Relaxed structures: Zn0.375Cd0.625Se/CdSe on InP(001)

Each layer is strained to the substrate's lattice, and an alloy is one quasirandom cell.

A superlattice of the two layers (Cd39Se48Zn9), relaxed in r2SCAN:
96
Lattice="8.3226 0 0 0 8.3226 0 0 0 37.3778" pbc="T T T"
Zn 0 0.07 0.755
Cd 4.161 0.053 0.782
Cd 0 4.129 0.763
Cd 4.161 4.114 0.786
Se 1.957 0.131 2.239
Se 6.365 0.131 2.239
Se 2.075 4.052 2.381
Se 6.248 4.052 2.381
Cd 2.032 6.297 3.749
Cd 6.29 6.297 3.749
Zn 2.039 2.049 3.783
Zn 6.283 2.049 3.783
Se 4.161 1.954 5.086
Se 0 2.079 5.218
Se 4.161 6.347 5.271
Se 0 6.24 5.4
Zn 0 0.038 6.643
Zn 4.161 0.036 6.631
Cd 4.161 4.099 6.646
Zn 0 4.119 6.654
Se 2.081 0.017 7.971
Se 6.241 0.017 7.971
Se 1.961 4.159 8.11
Se 6.361 4.159 8.11
Cd 2.027 2.037 9.65
Cd 6.296 2.037 9.65
Cd 2.029 6.301 9.658
Cd 6.294 6.301 9.658
Se 4.161 2.076 11.161
Se 4.161 6.246 11.212
Se 0 1.951 11.319
Se 0 6.377 11.369
Zn 0 0.033 12.838
Cd 4.161 0.027 12.8
Cd 0 4.14 12.782
Cd 4.161 4.132 12.784
Se 1.981 0.103 14.295
Se 6.341 0.103 14.295
Se 2.082 4.052 14.389
Se 6.241 4.052 14.389
Zn 2.058 2.052 15.803
Zn 6.264 2.052 15.803
Cd 2.06 6.266 15.807
Cd 6.263 6.266 15.807
Se 4.161 2.04 17.134
Se 0 2.066 17.183
Se 0 6.239 17.421
Se 4.161 6.25 17.373
Cd 4.161 4.075 18.842
Cd 0 0.065 18.914
Cd 4.161 0.061 18.895
Cd 0 4.079 18.903
Se 2.087 0.022 20.512
Se 6.236 0.022 20.512
Se 2.098 4.119 20.489
Se 6.225 4.119 20.489
Cd 2.085 2.079 22.148
Cd 6.238 2.079 22.148
Cd 2.084 6.225 22.076
Cd 6.239 6.225 22.076
Se 0 2.076 23.746
Se 0 6.234 23.696
Se 4.161 6.235 23.702
Se 4.161 2.075 23.754
Cd 0 4.171 25.335
Cd 4.161 4.172 25.337
Cd 0 8.301 25.334
Cd 4.162 8.3 25.338
Se 2.081 4.16 26.947
Se 6.242 4.16 26.947
Se 2.081 8.319 26.951
Se 6.242 8.319 26.951
Cd 2.087 2.081 28.562
Cd 6.236 2.081 28.562
Cd 2.087 6.238 28.558
Cd 6.236 6.238 28.558
Se 0 2.088 30.168
Se 4.161 2.097 30.189
Se 0 6.238 30.154
Se 4.161 6.228 30.176
Cd 0 4.171 31.776
Cd 4.161 4.171 31.823
Cd 0 8.317 31.759
Cd 4.161 8.317 31.771
Se 2.059 4.194 33.416
Se 6.264 4.194 33.416
Se 2.074 8.301 33.372
Se 6.248 8.301 33.372
Cd 2.047 2.068 34.958
Cd 6.275 2.068 34.958
Cd 2.046 6.269 35.049
Cd 6.277 6.269 35.049
Se 4.161 2.088 36.505
Se 0 1.987 36.612
Se 4.161 6.241 36.618
Se 0 6.365 36.729
